Relaxed crystal structures

CuCrSnTe4 (Imma), relaxed in r2SCAN:
{"group": "Imma", "cell": {"a": 8.165, "b": 8.214, "c": 11.611}, "sites": [["Cu", "4e", 0, 0.25, 0.6297], ["Cr", "4c", 0.25, 0.25, 0.25], ["Sn", "4a", 0, 0, 0], ["Te", "8h", 0, 0.0189, 0.2526], ["Te", "8i", 0.2429, 0.25, 0.4873]]}

CrTe5 (P2/m), relaxed in r2SCAN:
{"group": "P2/m", "cell": {"a": 6.067, "b": 4.076, "c": 7.325, "beta": 93.2}, "sites": [["Cr", "1a", 0, 0, 0], ["Te", "1f", 0, 0.5, 0.5], ["Te", "2m", 0.2703, 0, 0.3094], ["Te", "2n", 0.2582, 0.5, 0.8697]]}

Cr5Te8 (C2/m), relaxed in r2SCAN:
{"group": "C2/m", "cell": {"a": 12.389, "b": 7.926, "c": 9.18, "beta": 131.7}, "sites": [["Cr", "2a", 0, 0, 0], ["Cr", "4h", 0, 0.2654, 0.5], ["Cr", "4i", 0.2649, 0, 0.0093], ["Te", "4i", 0.028, 0, 0.3265], ["Te", "4i", 0.4548, 0, 0.6661], ["Te", "8j", 0.2119, 0.2452, 0.169]]}

CrTe3 (P21/c), relaxed in r2SCAN:
{"group": "P2_1/c", "cell": {"a": 8.239, "b": 11.569, "c": 11.686, "beta": 117.94}, "sites": [["Cr", "4e", 0.0016, -0.0001, 0.1736], ["Cr", "4e", 0.0151, 0.2157, 0.505], ["Te", "4e", 0.2037, 0.6147, 0.2327], ["Te", "4e", 0.2064, 0.6151, 0.9034], ["Te", "4e", 0.2081, 0.5937, 0.568], ["Te", "4e", 0.2473, 0.1759, 0.9286], ["Te", "4e", 0.2478, 0.1776, 0.2358], ["Te", "4e", 0.2924, 0.0527, 0.5972]]}

Cu2CrTe3 (C2/m), relaxed in r2SCAN:
{"group": "C2/m", "cell": {"a": 20.079, "b": 3.986, "c": 7.103, "beta": 97.15}, "sites": [["Cu", "4i", 0.0404, 0, 0.1552], ["Cu", "4i", 0.2867, 0, 0.575], ["Cr", "4i", 0.3439, 0, 0.9534], ["Te", "4i", 0.0895, 0, 0.8402], ["Te", "4i", 0.248, 0, 0.2134], ["Te", "4i", 0.4145, 0, 0.6445]]}
